Relaxed surfaces of TaNb4S4 (I4/m)

Miller indices refer to the conventional cell with roughly a = 9.7 Å, c = 3.3 Å. A slab's termination, or an adsorbate's site, needn't be the most stable one. Unless it was free, the lattice is the bulk crystal's, which may come from another functional.

A (110) slab (8 Nb, 8 S and 2 Ta atoms), relaxed in RPBE:
18
Lattice="3.3399 0 0 1.6699 6.9099 0 0 0 26.4444" pbc="T T F"
S 1.669 5.608 7.436
Nb 1.669 0.619 7.741
S 3.339 2.461 8.144
Nb 3.339 4.683 9.224
Ta 1.669 6.897 9.795
Nb 1.669 2.256 10.21
S 1.67 4.613 11.18
S 3.339 1.49 12.045
Nb 3.339 6.428 12.071
Nb 3.341 0.482 14.374
S 3.341 5.42 14.399
S 1.67 2.297 15.264
Nb 1.671 4.654 16.235
Ta 1.671 0.013 16.649
Nb 3.341 2.227 17.221
S 3.341 4.449 18.301
Nb 1.671 6.291 18.703
S 1.671 1.302 19.009

A (110) slab with H added as an adsorbate (1 H, 16 Nb, 16 S and 4 Ta atoms), relaxed in RPBE with the first 24 atoms held:
37
Lattice="6.6798 0 0 1.6699 6.9099 0 0 0 26.4444" pbc="T T F"
S 1.669 5.608 6.186
S 5.009 5.608 6.186
Nb 1.669 0.619 6.491
Nb 5.009 0.619 6.491
S 3.339 2.461 6.894
S 6.679 2.461 6.894
Nb 3.339 4.683 7.974
Nb 6.679 4.683 7.974
Ta 1.669 6.897 8.545
Ta 5.009 6.897 8.545
Nb 1.669 2.256 8.96
Nb 5.009 2.256 8.96
S 1.67 4.613 9.93
S 5.009 4.613 9.93
S 3.339 1.49 10.795
S 6.679 1.49 10.795
Nb 3.339 6.428 10.821
Nb 6.679 6.428 10.821
Nb 3.341 0.482 13.124
Nb 6.681 0.482 13.124
S 3.341 5.42 13.149
S 6.681 5.42 13.149
S 1.67 2.297 14.014
S 5.01 2.297 14.014
Nb 1.708 4.65 14.987
Nb 4.97 4.652 14.982
Ta 1.661 0.045 15.405
Ta 6.686 6.866 15.419
Nb 3.373 2.199 15.959
Nb 6.641 2.261 15.969
S 3.356 4.387 16.967
S 6.673 4.63 17.013
Nb 1.938 6.32 17.614
Nb 4.741 6.324 17.626
S 5.018 1.144 17.745
S 1.657 1.531 17.737
H 3.344 6.068 19.071

A (110) slab with H added as an adsorbate (1 H, 16 Nb, 16 S and 4 Ta atoms), relaxed in RPBE with the first 24 atoms held:
37
Lattice="6.6798 0 0 1.6699 6.9099 0 0 0 26.4444" pbc="T T F"
S 1.669 5.608 6.186
S 5.009 5.608 6.186
Nb 1.669 0.619 6.491
Nb 5.009 0.619 6.491
S 3.339 2.461 6.894
S 6.679 2.461 6.894
Nb 3.339 4.683 7.974
Nb 6.679 4.683 7.974
Ta 1.669 6.897 8.545
Ta 5.009 6.897 8.545
Nb 1.669 2.256 8.96
Nb 5.009 2.256 8.96
S 1.67 4.613 9.93
S 5.009 4.613 9.93
S 3.339 1.49 10.795
S 6.679 1.49 10.795
Nb 3.339 6.428 10.821
Nb 6.679 6.428 10.821
Nb 3.341 0.482 13.124
Nb 6.681 0.482 13.124
S 3.341 5.42 13.149
S 6.681 5.42 13.149
S 1.67 2.297 14.014
S 5.01 2.297 14.014
Nb 1.694 4.657 14.968
Nb 4.984 4.656 14.96
Ta 1.668 0.032 15.415
Ta 6.68 6.895 15.439
Nb 3.352 2.275 15.943
Nb 6.665 2.266 15.975
S 3.349 4.481 16.968
S 6.675 4.578 16.959
Nb 1.782 6.365 17.495
Nb 4.888 6.352 17.628
S 5.009 1.278 17.74
S 1.672 1.427 17.753
H 4.825 5.493 19.238

A (110) slab (16 Nb, 16 S and 4 Ta atoms), relaxed in RPBE with the first 24 atoms held:
36
Lattice="6.6798 0 0 1.6699 6.9099 0 0 0 26.4444" pbc="T T F"
S 1.669 5.608 6.186
S 5.009 5.608 6.186
Nb 1.669 0.619 6.491
Nb 5.009 0.619 6.491
S 3.339 2.461 6.894
S 6.679 2.461 6.894
Nb 3.339 4.683 7.974
Nb 6.679 4.683 7.974
Ta 1.669 6.897 8.545
Ta 5.009 6.897 8.545
Nb 1.669 2.256 8.96
Nb 5.009 2.256 8.96
S 1.67 4.613 9.93
S 5.009 4.613 9.93
S 3.339 1.49 10.795
S 6.679 1.49 10.795
Nb 3.339 6.428 10.821
Nb 6.679 6.428 10.821
Nb 3.341 0.482 13.124
Nb 6.681 0.482 13.124
S 3.341 5.42 13.149
S 6.681 5.42 13.149
S 1.67 2.297 14.014
S 5.01 2.297 14.014
Nb 1.705 4.651 14.993
Nb 4.978 4.656 14.991
Ta 1.665 0.038 15.392
Ta 6.684 6.896 15.42
Nb 3.354 2.219 15.96
Nb 6.662 2.251 15.964
S 6.677 4.527 17.009
S 3.345 4.403 17.083
Nb 1.787 6.31 17.475
Nb 4.897 6.315 17.468
S 5.021 1.241 17.754
S 1.661 1.377 17.778
